Relaxed structures from a DFT study of O at the (11-23)[1-100] symmetric tilt grain boundary in hcp Ru

They can include metastable forms and reference structures, such as a clean host or a free molecule. Learned potentials proposed many of the starting structures, and made any amorphous part.

A periodic cell (1 O and 156 Ru atoms), relaxed in r2SCAN with the first 21 atoms held:
157
Lattice="7.0255 -5.8839 0 7.0255 5.8839 0 0 0 26.038" pbc="T T T"
Ru 4.684 -3.165 0
Ru 9.367 -3.165 0
Ru 7.025 2.719 0
Ru 1.209 0.243 0.578
Ru 5.892 0.243 0.578
Ru 10.576 0.243 0.578
Ru 6.915 -2.147 1.208
Ru 4.573 3.737 1.208
Ru 9.257 3.737 1.208
Ru 6.079 -4.632 1.687
Ru 3.737 1.252 1.687
Ru 8.42 1.252 1.687
Ru 7.972 -4.632 24.351
Ru 5.631 1.252 24.351
Ru 10.314 1.252 24.351
Ru 7.135 -2.147 24.83
Ru 4.794 3.737 24.83
Ru 9.478 3.737 24.83
Ru 3.475 0.243 25.46
Ru 8.159 0.243 25.46
Ru 12.842 0.243 25.46
Ru 4.518 -1.289 2.024
Ru 9.201 -1.288 2.023
Ru 6.86 4.593 2.022
Ru 8.406 -3.753 2.55
Ru 6.063 2.13 2.552
Ru 10.747 2.13 2.551
Ru 2.172 -0.33 3.073
Ru 6.856 -0.329 3.073
Ru 11.539 -0.328 3.072
Ru 6.07 -2.782 3.587
Ru 3.727 3.102 3.582
Ru 8.411 3.101 3.586
Ru 6.87 -5.271 4.068
Ru 4.53 0.608 4.071
Ru 9.211 0.612 4.07
Ru 3.737 -1.871 4.527
Ru 8.421 -1.867 4.526
Ru 6.081 4.016 4.524
Ru 2.177 1.548 5.015
Ru 6.858 1.549 5.021
Ru 11.542 1.551 5.021
Ru 1.404 -0.916 5.511
Ru 6.087 -0.92 5.519
Ru 10.771 -0.918 5.514
Ru 6.869 -3.397 6.001
Ru 4.537 2.484 5.99
Ru 9.214 2.486 6.005
Ru 3.745 0.006 6.496
Ru 8.425 0.008 6.5
Ru 13.107 0.002 6.491
Ru 4.526 -2.468 6.982
Ru 9.213 -2.469 6.969
Ru 6.88 3.407 6.97
Ru 1.411 0.931 7.462
Ru 6.098 0.928 7.496
Ru 10.771 0.933 7.475
Ru 2.187 -1.537 7.961
Ru 6.874 -1.528 7.965
Ru 11.551 -1.529 7.955
Ru 6.088 -3.981 8.443
Ru 3.748 1.885 8.397
Ru 8.433 1.879 8.461
Ru 9.213 -0.608 8.931
Ru 6.886 5.29 8.914
Ru 4.547 -0.602 8.952
Ru 3.739 -3.075 9.415
Ru 8.442 -3.108 9.383
Ru 6.101 2.816 9.38
Ru 2.227 0.334 9.915
Ru 11.566 0.353 9.903
Ru 6.868 0.338 9.989
Ru 6.103 -2.153 10.43
Ru 10.772 -2.132 10.425
Ru 8.469 3.787 10.433
Ru 4.536 1.342 10.839
Ru 6.89 -4.609 10.87
Ru 9.227 1.272 10.945
Ru 8.514 -1.293 11.28
Ru 6.075 4.664 11.318
Ru 3.792 -1.227 11.4
Ru 9.316 -3.758 11.792
Ru 4.602 -3.716 11.795
Ru 6.97 2.281 11.775
Ru 10.67 -0.284 12.346
Ru 1.184 -0.235 12.428
Ru 5.673 0.279 12.699
Ru 7.05 -3.14 12.975
Ru 4.699 3.038 12.999
Ru 9.323 3.084 13.02
O 6.862 -1.23 13.237
Ru 8.28 0.167 13.339
Ru 3.336 -0.325 13.725
Ru 12.815 -0.339 13.667
Ru 4.743 -3.824 14.227
Ru 9.446 -3.75 14.246
Ru 7.093 2.237 14.269
Ru 10.263 -1.253 14.645
Ru 7.974 4.642 14.737
Ru 5.555 -1.301 14.779
Ru 7.15 -4.649 15.116
Ru 4.816 1.242 15.113
Ru 9.508 1.309 15.153
Ru 3.277 -2.165 15.602
Ru 7.961 -2.185 15.638
Ru 5.571 3.74 15.605
Ru 7.187 0.315 16.073
Ru 11.826 0.3 16.134
Ru 2.482 0.324 16.151
Ru 5.607 -3.129 16.635
Ru 10.303 -3.096 16.622
Ru 7.953 2.784 16.655
Ru 4.825 -0.624 17.122
Ru 9.503 -0.618 17.093
Ru 7.155 5.266 17.126
Ru 7.95 -4.006 17.582
Ru 5.618 1.849 17.584
Ru 10.296 1.864 17.622
Ru 7.169 -1.55 18.081
Ru 11.86 -1.561 18.082
Ru 2.498 -1.549 18.087
Ru 7.952 0.909 18.549
Ru 3.272 0.917 18.569
Ru 12.636 0.91 18.576
Ru 4.834 -2.491 19.063
Ru 9.517 -2.488 19.053
Ru 7.17 3.391 19.066
Ru 0.941 -0.012 19.548
Ru 5.625 -0.007 19.548
Ru 10.306 -0.009 19.544
Ru 7.178 -3.415 20.035
Ru 4.833 2.471 20.037
Ru 9.513 2.467 20.044
Ru 3.279 -0.933 20.526
Ru 7.962 -0.935 20.522
Ru 12.646 -0.931 20.527
Ru 2.506 1.539 21.019
Ru 7.191 1.537 21.02
Ru 11.873 1.535 21.021
Ru 5.63 -1.879 21.512
Ru 10.312 -1.881 21.51
Ru 7.971 4.004 21.514
Ru 7.179 -5.282 21.97
Ru 4.838 0.602 21.971
Ru 9.52 0.599 21.968
Ru 7.981 -2.789 22.451
Ru 5.639 3.095 22.453
Ru 10.323 3.095 22.454
Ru 2.511 -0.335 22.967
Ru 7.195 -0.335 22.966
Ru 11.877 -0.337 22.966
Ru 5.647 -3.759 23.489
Ru 3.304 2.125 23.489
Ru 7.988 2.126 23.487
Ru 4.849 -1.293 24.014
Ru 9.533 -1.293 24.016
Ru 7.191 4.59 24.017

A periodic cell (1 O and 156 Ru atoms), relaxed in r2SCAN with the first 21 atoms held:
157
Lattice="7.0255 -5.8839 0 7.0255 5.8839 0 0 0 26.038" pbc="T T T"
Ru 4.684 -3.165 0
Ru 9.367 -3.165 0
Ru 7.025 2.719 0
Ru 1.209 0.243 0.578
Ru 5.892 0.243 0.578
Ru 10.576 0.243 0.578
Ru 6.915 -2.147 1.208
Ru 4.573 3.737 1.208
Ru 9.257 3.737 1.208
Ru 6.079 -4.632 1.687
Ru 3.737 1.252 1.687
Ru 8.42 1.252 1.687
Ru 7.972 -4.632 24.351
Ru 5.631 1.252 24.351
Ru 10.314 1.252 24.351
Ru 7.135 -2.147 24.83
Ru 4.794 3.737 24.83
Ru 9.478 3.737 24.83
Ru 3.475 0.243 25.46
Ru 8.159 0.243 25.46
Ru 12.842 0.243 25.46
Ru 4.516 -1.281 2.023
Ru 9.2 -1.282 2.021
Ru 6.859 4.602 2.023
Ru 8.406 -3.743 2.551
Ru 6.065 2.142 2.551
Ru 10.747 2.14 2.552
Ru 2.169 -0.315 3.071
Ru 6.851 -0.314 3.071
Ru 11.537 -0.314 3.07
Ru 6.067 -2.764 3.583
Ru 10.752 -2.762 3.584
Ru 8.409 3.118 3.589
Ru 6.87 -5.25 4.072
Ru 4.527 0.635 4.072
Ru 9.208 0.639 4.07
Ru 3.734 -1.843 4.527
Ru 8.42 -1.841 4.524
Ru 6.077 4.039 4.524
Ru 2.171 1.577 5.018
Ru 6.854 1.576 5.022
Ru 11.54 1.578 5.014
Ru 1.404 -0.891 5.522
Ru 6.083 -0.887 5.518
Ru 10.769 -0.884 5.514
Ru 6.872 -3.364 5.992
Ru 4.529 2.521 6.002
Ru 9.208 2.516 6.006
Ru 3.738 0.048 6.496
Ru 8.418 0.044 6.497
Ru 13.107 0.047 6.493
Ru 4.516 -2.431 6.981
Ru 9.216 -2.427 6.966
Ru 6.868 3.452 6.981
Ru 1.406 0.975 7.478
Ru 6.085 0.981 7.476
Ru 10.772 0.97 7.462
Ru 2.184 -1.478 7.978
Ru 6.857 -1.48 7.962
Ru 11.551 -1.487 7.96
Ru 6.08 -3.951 8.406
Ru 3.748 1.936 8.45
Ru 8.434 1.947 8.47
Ru 4.536 -0.559 8.916
Ru 9.223 -0.537 8.934
Ru 6.893 5.34 8.939
Ru 3.749 -3.042 9.409
Ru 8.428 -2.997 9.36
Ru 6.089 2.889 9.41
Ru 2.162 0.415 9.885
Ru 6.849 0.42 9.913
Ru 11.577 0.399 9.931
Ru 6.073 -2.079 10.437
Ru 10.816 -2.011 10.43
Ru 8.433 3.788 10.466
Ru 6.886 -4.496 10.824
Ru 4.586 1.399 10.922
Ru 9.22 1.351 10.949
Ru 3.821 -1.348 11.34
Ru 8.358 -1.136 11.355
Ru 6.127 4.732 11.384
Ru 9.288 -3.475 11.748
Ru 4.647 -3.721 11.818
Ru 6.93 2.233 11.808
O 3.011 0.408 11.942
Ru 5.961 -0.229 12.392
Ru 10.554 -0.201 12.471
Ru 0.887 0.362 12.839
Ru 7.035 -2.888 12.98
Ru 4.646 3.14 13.021
Ru 9.394 3.007 13.066
Ru 8.111 -0.385 13.721
Ru 3.228 -0.4 13.771
Ru 12.727 -0.383 13.759
Ru 4.769 -3.823 14.242
Ru 7.117 2.055 14.224
Ru 9.465 -3.785 14.254
Ru 5.627 -1.323 14.666
Ru 10.287 -1.312 14.747
Ru 7.976 4.538 14.713
Ru 4.808 1.183 15.034
Ru 9.51 1.192 15.089
Ru 7.153 -4.715 15.156
Ru 3.277 -2.237 15.607
Ru 7.948 -2.212 15.609
Ru 5.599 3.642 15.596
Ru 7.156 0.247 16.131
Ru 2.486 0.245 16.163
Ru 11.843 0.255 16.164
Ru 5.612 -3.154 16.634
Ru 3.281 2.711 16.632
Ru 7.957 2.706 16.634
Ru 4.826 -0.668 17.102
Ru 9.499 -0.677 17.127
Ru 7.168 5.204 17.117
Ru 7.956 -4.079 17.608
Ru 5.61 1.802 17.576
Ru 10.298 1.799 17.597
Ru 2.493 -1.611 18.078
Ru 7.176 -1.606 18.08
Ru 11.865 -1.611 18.076
Ru 3.278 0.865 18.576
Ru 7.954 0.867 18.567
Ru 12.647 0.868 18.573
Ru 4.833 -2.532 19.053
Ru 9.522 -2.53 19.065
Ru 7.172 3.342 19.054
Ru 0.941 -0.048 19.549
Ru 5.625 -0.048 19.545
Ru 10.31 -0.047 19.548
Ru 7.177 -3.448 20.041
Ru 4.838 2.434 20.036
Ru 9.517 2.431 20.039
Ru 3.28 -0.968 20.524
Ru 7.965 -0.968 20.525
Ru 12.65 -0.968 20.523
Ru 2.505 1.506 21.02
Ru 7.191 1.503 21.016
Ru 11.874 1.507 21.018
Ru 5.63 -1.906 21.507
Ru 10.317 -1.911 21.51
Ru 7.973 3.977 21.509
Ru 7.181 -5.307 21.972
Ru 4.838 0.577 21.972
Ru 9.522 0.577 21.973
Ru 7.981 -2.805 22.454
Ru 5.64 3.077 22.453
Ru 10.324 3.077 22.451
Ru 2.51 -0.351 22.965
Ru 11.877 -0.35 22.965
Ru 7.193 -0.35 22.966
Ru 5.648 -3.772 23.488
Ru 3.307 2.111 23.488
Ru 7.991 2.111 23.487
Ru 4.848 -1.302 24.012
Ru 9.531 -1.302 24.014
Ru 7.189 4.581 24.012

A periodic cell (1 O and 156 Ru atoms), relaxed in r2SCAN with the first 21 atoms held:
157
Lattice="7.0255 -5.8839 0 7.0255 5.8839 0 0 0 26.038" pbc="T T T"
Ru 4.684 -3.165 0
Ru 9.367 -3.165 0
Ru 7.025 2.719 0
Ru 1.209 0.243 0.578
Ru 5.892 0.243 0.578
Ru 10.576 0.243 0.578
Ru 6.915 -2.147 1.208
Ru 4.573 3.737 1.208
Ru 9.257 3.737 1.208
Ru 6.079 -4.632 1.687
Ru 3.737 1.252 1.687
Ru 8.42 1.252 1.687
Ru 7.972 -4.632 24.351
Ru 5.631 1.252 24.351
Ru 10.314 1.252 24.351
Ru 7.135 -2.147 24.83
Ru 4.794 3.737 24.83
Ru 9.478 3.737 24.83
Ru 3.475 0.243 25.46
Ru 8.159 0.243 25.46
Ru 12.842 0.243 25.46
Ru 4.518 -1.29 2.025
Ru 9.2 -1.289 2.024
Ru 6.858 4.595 2.023
Ru 8.404 -3.754 2.55
Ru 6.062 2.13 2.55
Ru 10.745 2.13 2.552
Ru 2.17 -0.328 3.071
Ru 6.853 -0.328 3.072
Ru 11.536 -0.325 3.069
Ru 6.065 -2.781 3.587
Ru 3.726 3.106 3.584
Ru 8.407 3.104 3.584
Ru 6.867 -5.267 4.065
Ru 4.525 0.611 4.069
Ru 9.208 0.613 4.072
Ru 3.732 -1.871 4.527
Ru 8.415 -1.867 4.527
Ru 6.074 4.02 4.526
Ru 6.854 1.55 5.02
Ru 11.534 1.549 5.02
Ru 2.17 1.552 5.012
Ru 1.398 -0.915 5.511
Ru 6.081 -0.92 5.515
Ru 10.764 -0.919 5.514
Ru 6.859 -3.397 6.003
Ru 4.528 2.487 5.996
Ru 9.207 2.49 6.006
Ru 3.733 0.015 6.487
Ru 8.418 0.012 6.497
Ru 13.096 0.001 6.487
Ru 4.523 -2.469 6.984
Ru 9.203 -2.463 6.981
Ru 6.871 3.413 6.971
Ru 1.395 0.942 7.454
Ru 6.088 0.937 7.473
Ru 10.765 0.939 7.483
Ru 6.862 -1.535 7.945
Ru 2.173 -1.528 7.951
Ru 11.536 -1.525 7.963
Ru 3.744 1.899 8.409
Ru 6.083 -3.997 8.467
Ru 8.421 1.871 8.47
Ru 4.519 -0.603 8.898
Ru 9.204 -0.592 8.942
Ru 6.877 5.301 8.924
Ru 3.716 -3.083 9.408
Ru 8.408 -3.087 9.413
Ru 6.083 2.831 9.369
Ru 6.878 0.336 9.929
Ru 2.187 0.366 9.876
Ru 11.542 0.357 9.921
Ru 6.173 -2.194 10.41
Ru 10.763 -2.12 10.444
Ru 8.461 3.815 10.401
Ru 4.556 1.386 10.887
Ru 6.879 -4.605 10.972
Ru 9.211 1.315 10.972
Ru 6.048 4.694 11.342
Ru 8.502 -1.297 11.361
Ru 3.655 -1.149 11.378
O 5.625 -0.608 11.481
Ru 9.309 -3.751 11.809
Ru 4.586 -3.701 11.805
Ru 6.979 2.298 11.752
Ru 1.299 -0.302 12.33
Ru 10.614 -0.209 12.406
Ru 5.625 0.6 13.034
Ru 4.703 3.073 12.992
Ru 9.352 3.116 13.023
Ru 7.1 -2.858 13.099
Ru 7.996 -0.304 13.568
Ru 12.806 -0.316 13.692
Ru 3.324 -0.349 13.817
Ru 4.79 -3.772 14.224
Ru 9.447 -3.747 14.24
Ru 7.17 2.166 14.255
Ru 5.621 -1.308 14.673
Ru 10.337 -1.272 14.668
Ru 7.978 4.64 14.723
Ru 9.505 1.219 15.042
Ru 7.169 -4.619 15.105
Ru 4.788 1.231 15.246
Ru 3.274 -2.197 15.601
Ru 7.967 -2.146 15.583
Ru 5.616 3.728 15.607
Ru 7.179 0.316 16.14
Ru 11.854 0.299 16.133
Ru 2.473 0.314 16.169
Ru 5.625 -3.123 16.638
Ru 10.289 -3.091 16.648
Ru 7.98 2.768 16.633
Ru 4.841 -0.64 17.115
Ru 9.511 -0.616 17.098
Ru 7.166 5.25 17.123
Ru 7.96 -4.023 17.595
Ru 5.633 1.846 17.616
Ru 10.305 1.845 17.583
Ru 2.508 -1.567 18.078
Ru 7.184 -1.562 18.068
Ru 11.868 -1.567 18.079
Ru 3.287 0.908 18.575
Ru 7.966 0.909 18.571
Ru 12.645 0.908 18.569
Ru 4.839 -2.507 19.061
Ru 9.523 -2.494 19.061
Ru 7.19 3.398 19.068
Ru 0.951 -0.014 19.547
Ru 10.313 -0.015 19.544
Ru 5.63 -0.015 19.551
Ru 7.181 -3.422 20.035
Ru 4.841 2.467 20.045
Ru 9.526 2.463 20.036
Ru 3.287 -0.94 20.523
Ru 7.968 -0.94 20.524
Ru 12.655 -0.943 20.524
Ru 2.513 1.532 21.02
Ru 7.195 1.532 21.021
Ru 11.88 1.527 21.017
Ru 5.634 -1.882 21.514
Ru 10.317 -1.881 21.512
Ru 7.978 3.998 21.512
Ru 7.184 -5.284 21.972
Ru 4.843 0.598 21.972
Ru 9.526 0.597 21.97
Ru 7.984 -2.791 22.45
Ru 5.643 3.094 22.456
Ru 10.327 3.092 22.453
Ru 2.513 -0.337 22.967
Ru 7.197 -0.337 22.966
Ru 11.881 -0.336 22.967
Ru 5.649 -3.763 23.486
Ru 3.307 2.122 23.489
Ru 7.991 2.122 23.487
Ru 4.849 -1.296 24.015
Ru 9.533 -1.295 24.015
Ru 7.192 4.59 24.016

A periodic cell (1 O and 155 Ru atoms), relaxed in r2SCAN with the first 21 atoms held:
156
Lattice="7.0255 -5.8839 0 7.0255 5.8839 0 0 0 26.038" pbc="T T T"
Ru 4.684 -3.165 0
Ru 9.367 -3.165 0
Ru 7.025 2.719 0
Ru 1.209 0.243 0.578
Ru 5.892 0.243 0.578
Ru 10.576 0.243 0.578
Ru 6.915 -2.147 1.208
Ru 4.573 3.737 1.208
Ru 9.257 3.737 1.208
Ru 6.079 -4.632 1.687
Ru 3.737 1.252 1.687
Ru 8.42 1.252 1.687
Ru 7.972 -4.632 24.351
Ru 5.631 1.252 24.351
Ru 10.314 1.252 24.351
Ru 7.135 -2.147 24.83
Ru 4.794 3.737 24.83
Ru 9.478 3.737 24.83
Ru 3.475 0.243 25.46
Ru 8.159 0.243 25.46
Ru 12.842 0.243 25.46
Ru 4.515 -1.291 2.036
Ru 9.198 -1.29 2.038
Ru 6.857 4.593 2.035
Ru 8.397 -3.757 2.561
Ru 6.056 2.127 2.562
Ru 10.739 2.124 2.562
Ru 2.161 -0.335 3.087
Ru 6.847 -0.332 3.082
Ru 11.529 -0.333 3.085
Ru 6.056 -2.786 3.597
Ru 3.714 3.099 3.6
Ru 8.398 3.1 3.598
Ru 6.853 -5.278 4.082
Ru 4.512 0.609 4.082
Ru 9.195 0.61 4.082
Ru 3.719 -1.869 4.544
Ru 8.4 -1.874 4.546
Ru 6.059 4.008 4.545
Ru 2.154 1.544 5.037
Ru 6.841 1.547 5.036
Ru 11.518 1.546 5.035
Ru 1.379 -0.924 5.537
Ru 6.061 -0.926 5.534
Ru 10.744 -0.935 5.544
Ru 6.841 -3.406 6.024
Ru 4.504 2.481 6.03
Ru 9.182 2.474 6.029
Ru 3.712 0.005 6.509
Ru 8.392 -0.004 6.517
Ru 13.075 -0.003 6.51
Ru 4.497 -2.478 7.006
Ru 9.181 -2.481 7.013
Ru 6.837 3.4 7.005
Ru 1.366 0.931 7.484
Ru 6.058 0.92 7.499
Ru 10.739 0.93 7.491
Ru 2.142 -1.519 8.007
Ru 6.84 -1.548 7.99
Ru 11.503 -1.541 8.004
Ru 6.053 -4.014 8.468
Ru 3.704 1.87 8.497
Ru 8.387 1.878 8.491
Ru 4.51 -0.611 8.939
Ru 9.174 -0.608 8.946
Ru 6.843 5.28 8.944
Ru 3.703 -3.099 9.432
Ru 6.035 2.78 9.433
Ru 8.407 -3.092 9.473
Ru 2.15 0.313 9.897
Ru 11.536 0.327 9.94
Ru 6.8 0.327 9.964
Ru 6.042 -2.136 10.482
Ru 10.675 -2.107 10.475
Ru 8.385 3.753 10.468
Ru 6.786 -4.606 10.93
Ru 4.416 1.334 11.004
Ru 9.189 1.288 10.989
Ru 3.734 -1.277 11.307
Ru 8.378 -1.246 11.316
Ru 6.064 4.629 11.333
Ru 4.548 -3.751 11.822
Ru 6.91 2.147 11.812
Ru 10.574 -0.276 12.4
Ru 1.23 -0.157 12.403
Ru 5.849 -0.227 12.427
O 2.794 1.18 12.401
Ru 7.098 -2.729 13.035
Ru 9.357 3.149 13.029
Ru 4.823 3.209 13.127
Ru 8.14 -0.25 13.6
Ru 12.856 -0.237 13.584
Ru 3.464 -0.318 13.664
Ru 9.556 -3.646 14.097
Ru 4.802 -3.73 14.213
Ru 7.159 2.147 14.238
Ru 5.659 -1.272 14.678
Ru 10.339 -1.231 14.692
Ru 7.979 4.64 14.693
Ru 7.22 -4.589 15.042
Ru 4.91 1.269 15.074
Ru 9.556 1.284 15.053
Ru 8.035 -2.154 15.548
Ru 3.316 -2.137 15.592
Ru 5.674 3.755 15.605
Ru 2.521 0.349 16.08
Ru 7.215 0.327 16.097
Ru 11.909 0.342 16.098
Ru 5.672 -3.097 16.609
Ru 10.343 -3.1 16.578
Ru 8.013 2.795 16.611
Ru 4.872 -0.614 17.085
Ru 9.553 -0.606 17.091
Ru 7.214 5.281 17.088
Ru 8.002 -4.008 17.551
Ru 5.655 1.867 17.557
Ru 10.343 1.87 17.566
Ru 2.537 -1.534 18.043
Ru 7.223 -1.546 18.041
Ru 11.897 -1.547 18.051
Ru 3.31 0.93 18.534
Ru 7.994 0.925 18.542
Ru 12.681 0.925 18.544
Ru 4.871 -2.477 19.036
Ru 9.557 -2.476 19.023
Ru 7.21 3.408 19.033
Ru 0.974 0.005 19.525
Ru 5.659 0.001 19.524
Ru 10.34 0.006 19.527
Ru 7.208 -3.402 20.013
Ru 4.866 2.479 20.014
Ru 9.548 2.482 20.016
Ru 3.308 -0.925 20.502
Ru 7.991 -0.925 20.504
Ru 12.675 -0.926 20.505
Ru 2.532 1.544 20.997
Ru 7.213 1.543 20.999
Ru 11.898 1.544 21
Ru 5.651 -1.873 21.494
Ru 10.334 -1.873 21.493
Ru 7.992 4.01 21.491
Ru 7.199 -5.272 21.957
Ru 4.857 0.611 21.957
Ru 9.54 0.609 21.955
Ru 7.997 -2.785 22.44
Ru 5.655 3.1 22.441
Ru 10.338 3.1 22.44
Ru 2.522 -0.33 22.954
Ru 7.207 -0.332 22.954
Ru 11.889 -0.332 22.954
Ru 5.654 -3.757 23.475
Ru 3.312 2.127 23.476
Ru 7.996 2.128 23.477
Ru 4.854 -1.291 24.005
Ru 9.536 -1.293 24.003
Ru 7.195 4.592 24.005

A periodic cell (1 O and 156 Ru atoms), relaxed in r2SCAN with the first 21 atoms held:
157
Lattice="7.0255 -5.8839 0 7.0255 5.8839 0 0 0 26.038" pbc="T T T"
Ru 4.684 -3.165 0
Ru 9.367 -3.165 0
Ru 7.025 2.719 0
Ru 1.209 0.243 0.578
Ru 5.892 0.243 0.578
Ru 10.576 0.243 0.578
Ru 6.915 -2.147 1.208
Ru 4.573 3.737 1.208
Ru 9.257 3.737 1.208
Ru 6.079 -4.632 1.687
Ru 3.737 1.252 1.687
Ru 8.42 1.252 1.687
Ru 7.972 -4.632 24.351
Ru 5.631 1.252 24.351
Ru 10.314 1.252 24.351
Ru 7.135 -2.147 24.83
Ru 4.794 3.737 24.83
Ru 9.478 3.737 24.83
Ru 3.475 0.243 25.46
Ru 8.159 0.243 25.46
Ru 12.842 0.243 25.46
Ru 4.511 -1.293 2.026
Ru 9.195 -1.293 2.024
Ru 6.852 4.593 2.023
Ru 8.396 -3.759 2.551
Ru 6.054 2.126 2.55
Ru 10.737 2.126 2.55
Ru 2.158 -0.33 3.068
Ru 6.84 -0.331 3.07
Ru 11.525 -0.33 3.067
Ru 6.05 -2.786 3.584
Ru 3.708 3.1 3.583
Ru 8.392 3.098 3.583
Ru 6.848 -5.276 4.07
Ru 4.506 0.608 4.069
Ru 9.188 0.607 4.065
Ru 3.712 -1.873 4.527
Ru 8.393 -1.876 4.525
Ru 6.051 4.011 4.527
Ru 2.143 1.541 5.017
Ru 6.831 1.542 5.014
Ru 11.514 1.542 5.018
Ru 1.369 -0.935 5.509
Ru 6.053 -0.927 5.514
Ru 10.737 -0.923 5.502
Ru 6.831 -3.401 5.998
Ru 4.49 2.485 5.998
Ru 9.178 2.483 5.991
Ru 3.7 -0.001 6.49
Ru 8.383 -0.004 6.489
Ru 13.065 -0.003 6.49
Ru 4.49 -2.484 6.982
Ru 9.17 -2.481 6.972
Ru 6.828 3.402 6.979
Ru 6.037 0.933 7.45
Ru 1.363 0.926 7.466
Ru 10.723 0.928 7.457
Ru 2.128 -1.541 7.958
Ru 6.812 -1.545 7.962
Ru 11.495 -1.544 7.957
Ru 8.387 1.862 8.444
Ru 6.048 -4.015 8.475
Ru 3.692 1.858 8.456
Ru 4.492 -0.601 8.927
Ru 9.165 -0.59 8.915
Ru 6.834 5.276 8.913
Ru 8.32 -3.118 9.334
Ru 3.691 -3.081 9.398
Ru 6.003 2.786 9.401
Ru 2.131 0.265 9.883
Ru 11.504 0.348 9.895
Ru 6.782 0.358 9.897
Ru 6.025 -2.139 10.448
Ru 10.814 -2.097 10.384
Ru 8.39 3.706 10.405
Ru 9.199 1.303 10.946
Ru 6.836 -4.676 11.03
Ru 4.476 1.285 10.985
O 9.127 -2.736 11.088
Ru 3.703 -1.253 11.333
Ru 5.968 4.63 11.306
Ru 8.23 -1.045 11.402
Ru 4.554 -3.736 11.794
Ru 6.889 2.15 11.787
Ru 2.151 1.564 12.202
Ru 1.135 -0.594 12.412
Ru 5.896 -0.264 12.405
Ru 10.613 -0.247 12.387
Ru 6.976 -2.781 13.003
Ru 9.397 3.03 13.04
Ru 4.812 3.138 13.15
Ru 12.865 -0.26 13.626
Ru 3.431 -0.368 13.677
Ru 8.15 -0.254 13.705
Ru 4.812 -3.746 14.244
Ru 7.155 2.143 14.245
Ru 9.608 -3.682 14.344
Ru 5.678 -1.255 14.708
Ru 10.376 -1.229 14.707
Ru 8.028 4.617 14.761
Ru 7.227 -4.592 15.09
Ru 4.882 1.247 15.079
Ru 9.567 1.28 15.107
Ru 3.336 -2.14 15.621
Ru 8.026 -2.134 15.587
Ru 5.681 3.738 15.627
Ru 2.551 0.33 16.143
Ru 7.218 0.32 16.141
Ru 11.92 0.333 16.121
Ru 5.685 -3.098 16.629
Ru 8.014 2.778 16.645
Ru 3.358 2.805 16.696
Ru 4.88 -0.614 17.123
Ru 9.564 -0.61 17.12
Ru 7.223 5.276 17.126
Ru 8.013 -4.012 17.593
Ru 5.669 1.873 17.59
Ru 10.355 1.861 17.591
Ru 2.544 -1.55 18.082
Ru 7.231 -1.548 18.073
Ru 11.921 -1.538 18.088
Ru 3.319 0.921 18.579
Ru 8.005 0.919 18.574
Ru 12.689 0.929 18.573
Ru 4.879 -2.482 19.057
Ru 9.558 -2.48 19.071
Ru 7.22 3.401 19.062
Ru 0.984 -0.001 19.549
Ru 5.667 -0.004 19.55
Ru 10.349 0 19.553
Ru 7.214 -3.407 20.039
Ru 4.872 2.478 20.041
Ru 9.556 2.476 20.039
Ru 3.315 -0.933 20.528
Ru 7.995 -0.928 20.528
Ru 12.683 -0.928 20.529
Ru 2.538 1.542 21.023
Ru 7.219 1.542 21.022
Ru 11.905 1.541 21.019
Ru 5.655 -1.875 21.512
Ru 10.34 -1.873 21.516
Ru 7.998 4.009 21.512
Ru 7.204 -5.276 21.971
Ru 4.861 0.608 21.971
Ru 9.543 0.607 21.972
Ru 8.001 -2.784 22.456
Ru 5.659 3.099 22.455
Ru 10.343 3.097 22.455
Ru 2.526 -0.333 22.968
Ru 7.21 -0.332 22.968
Ru 11.894 -0.33 22.968
Ru 5.656 -3.757 23.487
Ru 3.313 2.125 23.489
Ru 7.997 2.125 23.488
Ru 4.855 -1.292 24.017
Ru 9.54 -1.292 24.019
Ru 7.198 4.592 24.018
